Relaxed surfaces of MnFe5Ge3 (P-31m)

Miller indices refer to the conventional cell with roughly a = 7.1 Å, c = 5.0 Å. A slab's termination, or an adsorbate's site, needn't be the most stable one. Unless it was free, the lattice is the bulk crystal's, which may come from another functional.

A (0001) slab with Cl added as an adsorbate (ClFe40Ge24Mn8, net moment 78.3 μB), relaxed in RPBE with the first 39 atoms held:
73
Lattice="7.1772 0 0 0 12.4313 0 0 0 24.5072" pbc="T T F"
Mn 0.009 0.009 6.072
Fe 3.581 2.114 6.312
Fe 0.012 8.247 6.319
Ge 6.09 2.184 6.795
Ge 5.855 10.394 6.784
Ge 2.44 12.303 6.793
Ge 2.336 4.283 6.896
Ge 5.885 6.096 6.896
Ge 2.529 8.258 6.891
Fe 4.776 0.132 7.497
Fe 1.333 2.053 7.497
Fe 1.112 6.33 7.545
Fe 4.914 8.271 7.54
Fe 1.114 10.249 7.489
Fe 4.709 4.046 7.554
Fe 0.003 4.134 8.195
Fe 3.593 10.369 8.164
Mn 3.58 6.217 8.329
Mn 0.011 -0.001 8.488
Fe 3.593 2.067 8.701
Fe 0.001 8.291 8.71
Fe 6.058 2.146 9.406
Fe 2.29 4.163 9.436
Fe 5.997 6.117 9.439
Fe 2.459 8.372 9.432
Fe 5.882 10.383 9.395
Fe 2.446 12.332 9.397
Ge 4.833 0.09 9.94
Ge 1.262 1.995 9.942
Ge 1.106 10.351 9.937
Ge 4.691 4.11 9.962
Ge 1.208 6.307 9.959
Ge 4.853 8.227 9.955
Fe 7.174 4.152 10.719
Fe 3.594 10.352 10.706
Mn 3.571 6.222 10.927
Mn 0.018 12.425 11.08
Fe 3.591 2.064 11.288
Fe 7.172 8.294 11.301
Ge 6.067 2.108 12.04
Ge 2.333 4.203 12.047
Ge 5.95 6.136 12.043
Ge 5.913 10.413 12.047
Ge 2.389 12.345 12.049
Ge 2.468 8.305 12.051
Fe 4.776 0.091 12.568
Fe 1.289 2.048 12.562
Fe 4.719 4.091 12.555
Fe 1.167 6.299 12.552
Fe 4.863 8.258 12.561
Fe 1.131 10.292 12.566
Fe 0.001 4.151 13.3
Fe 3.586 10.354 13.296
Mn 3.578 6.215 13.564
Mn 0.014 0 13.681
Fe 3.589 2.072 13.793
Fe 0 8.289 13.81
Fe 6.065 2.187 14.449
Fe 2.242 4.155 14.479
Fe 6.007 6.082 14.468
Fe 2.473 8.409 14.485
Fe 5.847 10.372 14.46
Fe 2.488 12.309 14.467
Ge 4.891 0.126 15.111
Ge 1.261 1.932 15.105
Ge 4.665 4.073 15.117
Ge 1.183 6.341 15.111
Ge 4.892 8.223 15.127
Ge 1.059 10.384 15.109
Fe 0.005 4.119 15.707
Fe 3.588 10.386 15.7
Mn 3.581 6.208 16.225
Cl 3.556 6.2 18.436

A (0001) slab with Cl added as an adsorbate (ClFe40Ge24Mn8, net moment 79.9 μB), relaxed in RPBE with the first 39 atoms held:
73
Lattice="7.1772 0 0 0 12.4313 0 0 0 24.5072" pbc="T T F"
Mn 0.009 0.009 6.072
Fe 3.581 2.114 6.312
Fe 0.012 8.247 6.319
Ge 6.09 2.184 6.795
Ge 5.855 10.394 6.784
Ge 2.44 12.303 6.793
Ge 2.336 4.283 6.896
Ge 5.885 6.096 6.896
Ge 2.529 8.258 6.891
Fe 4.776 0.132 7.497
Fe 1.333 2.053 7.497
Fe 1.112 6.33 7.545
Fe 4.914 8.271 7.54
Fe 1.114 10.249 7.489
Fe 4.709 4.046 7.554
Fe 0.003 4.134 8.195
Fe 3.593 10.369 8.164
Mn 3.58 6.217 8.329
Mn 0.011 -0.001 8.488
Fe 3.593 2.067 8.701
Fe 0.001 8.291 8.71
Fe 6.058 2.146 9.406
Fe 2.29 4.163 9.436
Fe 5.997 6.117 9.439
Fe 2.459 8.372 9.432
Fe 5.882 10.383 9.395
Fe 2.446 12.332 9.397
Ge 4.833 0.09 9.94
Ge 1.262 1.995 9.942
Ge 1.106 10.351 9.937
Ge 4.691 4.11 9.962
Ge 1.208 6.307 9.959
Ge 4.853 8.227 9.955
Fe 7.174 4.152 10.719
Fe 3.594 10.352 10.706
Mn 3.571 6.222 10.927
Mn 0.018 12.425 11.08
Fe 3.591 2.064 11.288
Fe 7.172 8.294 11.301
Ge 6.076 2.112 12.04
Ge 2.322 4.215 12.047
Ge 2.387 12.341 12.042
Ge 5.941 6.125 12.051
Ge 2.482 8.3 12.068
Ge 5.92 10.417 12.052
Fe 4.777 0.097 12.559
Fe 1.299 2.05 12.558
Fe 4.707 4.078 12.571
Fe 1.152 6.312 12.58
Fe 4.886 8.261 12.6
Fe 1.138 10.284 12.573
Fe 3.597 10.357 13.296
Fe 7.173 4.153 13.372
Mn 3.583 6.212 13.519
Mn 0.013 0.001 13.677
Fe 3.593 2.08 13.801
Fe 0.004 8.287 13.83
Fe 6.07 2.185 14.467
Fe 2.244 4.154 14.495
Fe 5.999 6.093 14.485
Fe 2.487 8.404 14.511
Fe 5.856 10.375 14.469
Fe 2.487 12.312 14.455
Ge 4.884 0.119 15.099
Ge 1.264 1.933 15.081
Ge 4.686 4.062 15.146
Ge 1.067 10.388 15.114
Ge 1.153 6.334 15.15
Ge 4.921 8.246 15.211
Fe 3.583 10.396 15.693
Fe 0.026 4.088 15.916
Mn 3.573 6.208 15.95
Cl 0.051 4.101 18.106
